Relaxed surfaces of BaCaTe2 (R-3m)

Miller indices refer to the conventional cell with roughly a = 4.7 Å, c = 23.1 Å. A slab's termination, or an adsorbate's site, needn't be the most stable one. Unless it was free, the lattice is the bulk crystal's, which may come from another functional.

A (0001) slab (4 Ba, 4 Ca and 8 Te atoms), relaxed in r2SCAN+rVV10:
16
Lattice="4.7177 0 0 0 8.1714 0 0 0 31.2757" pbc="T T F"
Ba 0 0.052 8.424
Te 0 2.772 10.001
Te 2.359 6.739 10.021
Ca 2.359 1.46 11.751
Ca 0 5.351 11.787
Te 2.359 4.097 13.541
Te 0 8.16 13.47
Ba 2.359 6.845 15.615
Ba 0 2.688 15.661
Te 0 5.436 17.735
Te 2.359 1.373 17.805
Ca 2.359 4.182 19.489
Ca 0 8.073 19.524
Te 0 2.794 21.254
Te 2.359 6.761 21.274
Ba 2.359 1.31 22.852

A (10-14) slab (7 Ba, 7 Ca and 14 Te atoms), relaxed in r2SCAN+rVV10 with the first 6 atoms held:
28
Lattice="4.7177 0 0 0 9.4631 0 0 0 36.0726" pbc="T T F"
Te 0 4.584 14.809
Te 2.359 2.528 17.922
Ba 0 0 18.036
Ca 0 4.732 18.036
Te 2.359 6.936 18.15
Te 0 4.88 21.263
Te 0 4.957 7.88
Ba 2.359 2.386 7.979
Te 0 9.329 8.067
Ca 2.359 7.152 8.215
Ca 0 0.032 11.309
Ba 0 4.748 11.342
Te 2.359 7.289 11.314
Te 2.359 2.228 11.417
Te 0 0.184 14.568
Ca 2.359 2.38 14.681
Ba 2.359 7.115 14.722
Ba 2.359 2.349 21.35
Ca 2.359 7.083 21.391
Te 0 9.279 21.505
Ba 0 4.715 24.73
Te 2.359 7.235 24.656
Te 2.359 2.174 24.759
Ca 0 9.431 24.764
Ca 2.359 2.311 27.857
Te 0 0.135 28.006
Ba 2.359 7.077 28.093
Te 0 4.507 28.193
